Relaxed crystal structures

Hf3CS3 (P21/m), relaxed in r2SCAN+rVV10:
{"group": "P2_1/m", "cell": {"a": 7.122, "b": 3.467, "c": 9.886, "beta": 91.2}, "sites": [["Hf", "2e", 0.0993, 0.25, 0.3883], ["Hf", "2e", 0.1247, 0.25, 0.8544], ["Hf", "2e", 0.6664, 0.25, 0.3752], ["C", "2e", 0.1237, 0.25, 0.6254], ["S", "2e", 0.134, 0.25, 0.1262], ["S", "2e", 0.6217, 0.25, 0.6306], ["S", "2e", 0.6238, 0.25, 0.1244]]}

NaNi3S3 (P63/m), relaxed in r2SCAN+rVV10:
{"group": "P6_3/m", "cell": {"a": 7.864, "c": 4.131}, "sites": [["Na", "2c", "1/3", "2/3", 0.25], ["Ni", "6h", 0.0578, 0.2302, 0.25], ["S", "6h", 0.3553, 0.267, 0.25]]}

Mo3S3Br (R-3), relaxed in r2SCAN+rVV10:
{"group": "R-3", "cell": {"a": 9.536, "c": 10.376}, "sites": [["Mo", "18f", 0.0142, 0.1705, 0.3929], ["S", "18f", 0.0243, 0.3891, 0.257], ["Br", "6c", 0, 0, 0.1875]]}

KNi3S3 (P63/m), relaxed in r2SCAN+rVV10:
{"group": "P6_3/m", "cell": {"a": 8.333, "c": 4.145}, "sites": [["K", "2c", "1/3", "2/3", 0.25], ["Ni", "6h", 0.0382, 0.2121, 0.25], ["S", "6h", 0.3278, 0.2681, 0.25]]}

K3HfS3 (C2/m), relaxed in r2SCAN+rVV10:
{"group": "C2/m", "cell": {"a": 8.639, "b": 12.892, "c": 7.609, "beta": 101.01}, "sites": [["K", "4g", 0, 0.1716, 0], ["K", "4h", 0, 0.2638, 0.5], ["K", "4i", 0.3888, 0, 0.1508], ["Hf", "4i", 0.1742, 0, 0.64], ["S", "4i", 0.097, 0, 0.3078], ["S", "8j", 0.2004, 0.3487, 0.2202]]}

Rb3ZrS3 (C2/m), relaxed in r2SCAN+rVV10:
{"group": "C2/m", "cell": {"a": 8.938, "b": 13.39, "c": 7.955, "beta": 102.62}, "sites": [["Rb", "4g", 0, 0.1725, 0], ["Rb", "4h", 0, 0.266, 0.5], ["Rb", "4i", 0.3859, 0, 0.1462], ["Zr", "4i", 0.166, 0, 0.6386], ["S", "4i", 0.0997, 0, 0.314], ["S", "8j", 0.2056, 0.3522, 0.2249]]}

K3TiS3 (C2/m), relaxed in r2SCAN+rVV10:
{"group": "C2/m", "cell": {"a": 8.377, "b": 12.703, "c": 7.643, "beta": 103.81}, "sites": [["K", "4g", 0, 0.1724, 0], ["K", "4h", 0, 0.2695, 0.5], ["K", "4i", 0.39, 0, 0.1372], ["Ti", "4i", 0.1557, 0, 0.6386], ["S", "4i", 0.1133, 0, 0.3226], ["S", "8j", 0.2102, 0.3526, 0.2265]]}

SrNi3S3 (P63/m), relaxed in r2SCAN+rVV10:
{"group": "P6_3/m", "cell": {"a": 8.072, "c": 4.084}, "sites": [["Sr", "2c", "1/3", "2/3", 0.25], ["Ni", "6h", 0.0384, 0.2135, 0.25], ["S", "6h", 0.3583, 0.2913, 0.25]]}
